Relaxed structures from a DFT study of the aqueous cleavage of the Ge-Si bond of GeH2(OH)-SiH3 (a cluster model of SiGe) by HF2⁻; 3 further explicit waters

They can include metastable forms and fragments. Learned potentials proposed many of the starting structures.

The reactants' complex (2 F, 1 Ge, 13 H, 4 O and 1 Si atoms, charge -1, singlet), relaxed in B3LYP-D4 in a continuum of water:
21
pbc="F F F"
O 1.483 0.473 0.746
Ge 0.83 0.371 2.451
Si -1.219 -0.872 2.471
F -1.695 -1.391 -1.332
F -2.236 0.825 -1.202
O 0.16 2.037 -1.082
O 1.53 0.445 -2.946
O 0.987 -1.521 -1.092
H 0.973 1.107 0.179
H 1.965 -0.339 3.211
H 0.666 1.818 2.965
H -1.01 -2.202 1.845
H -1.652 -1.064 3.88
H -2.28 -0.14 1.737
H -1.976 -0.288 -1.264
H -0.745 1.647 -1.11
H 0.631 1.592 -1.823
H 1.043 0.266 -3.765
H 1.357 -0.341 -2.367
H 1.186 -0.898 -0.352
H 0.003 -1.525 -1.15

The products' complex (2 F, 1 Ge, 13 H, 4 O and 1 Si atoms, charge -1, singlet), relaxed in B3LYP-D4 in a continuum of water:
21
pbc="F F F"
O -1.199 -0.391 -0.153
Ge -0.273 -1.952 -0.028
Si 1.496 1.652 1.128
F 0.046 -1.837 -1.94
F -0.627 -2.026 1.903
O -1.951 0.154 2.597
O 1.371 0.184 -3.047
O -0.935 1.569 -2.083
H -1.496 -0.72 2.544
H -1.072 -3.242 -0.226
H 1.228 -1.848 0.249
H 1.912 1.131 -0.196
H 1.262 0.524 2.059
H 2.577 2.514 1.671
H 2.07 0.437 -2.425
H -2.882 -0.057 2.763
H -1.076 0.9 -1.373
H -0.121 1.244 -2.52
H -1.528 -0.089 0.718
H 0.259 2.456 0.989
H 0.938 -0.601 -2.631

An intermediate (2 F, 1 Ge, 13 H, 4 O and 1 Si atoms, charge -1, singlet), relaxed in B3LYP-D4 in a continuum of water:
21
pbc="F F F"
O 0.041 -0.647 -1.483
Ge 1.622 -1.604 -0.069
Si 0.446 -0.782 1.842
F 2.985 -2.454 0.951
F 0.014 1.915 -1.285
O 2.037 2.225 0.329
O -2.383 1.799 -0.336
O -2.556 -0.928 -0.561
H 0.063 0.356 -1.435
H 2.572 -0.693 -0.858
H 1.159 -2.886 -0.772
H -0.507 0.302 1.511
H -0.304 -1.908 2.46
H 1.433 -0.282 2.834
H -0.881 -0.877 -1.217
H 1.263 2.106 -0.288
H 2.612 1.469 0.141
H -3.225 -1.136 -1.231
H -2.349 2.068 0.594
H -2.597 0.057 -0.453
H -1.445 1.899 -0.673

An intermediate (2 F, 1 Ge, 13 H, 4 O and 1 Si atoms, charge -1, singlet), relaxed in B3LYP-D4 in a continuum of water:
21
pbc="F F F"
O 2.581 -2.309 0.921
Ge 1.704 -0.697 0.117
Si -0.466 -1.616 -0.262
F 0.861 1.106 -0.67
F 1.728 -3.058 2.997
O -0.97 1.525 -2.598
O -0.761 2.265 1.038
O -2.916 2.307 -0.667
H 2.612 -3.055 0.302
H 1.995 0.117 1.383
H 2.717 -0.598 -1.032
H -0.554 -3.013 0.241
H -0.765 -1.623 -1.717
H -1.494 -0.798 0.43
H 2.108 -2.73 2.047
H -0.254 1.344 -1.946
H -1.719 1.813 -2.035
H -0.114 1.821 0.429
H -0.889 1.639 1.765
H -3.207 3.227 -0.757
H -2.196 2.332 0.013

An intermediate (2 F, 1 Ge, 13 H, 4 O and 1 Si atoms, charge -1, singlet), relaxed in B3LYP-D4 in a continuum of water:
21
pbc="F F F"
O 0.025 -1.69 0.476
Ge 1.729 -1.153 0.439
Si 0.313 2.417 2.438
F 1.74 0.182 -0.781
F -2.312 1.186 -1.205
O -0.336 0.076 -2.707
O -0.771 -2.522 -1.959
O -1.719 0.349 0.924
H -0.256 -2.105 -0.388
H 2.046 -0.49 1.771
H 2.649 -2.207 -0.174
H 1.016 1.915 3.699
H 1.575 2.793 1.664
H -0.015 3.818 2.954
H -2.039 0.81 -0.219
H -1.072 0.523 -2.232
H 0.437 0.21 -2.126
H -0.139 -3.1 -2.414
H -0.626 -1.621 -2.349
H -1.116 -0.428 0.778
H -1.13 1.037 1.412
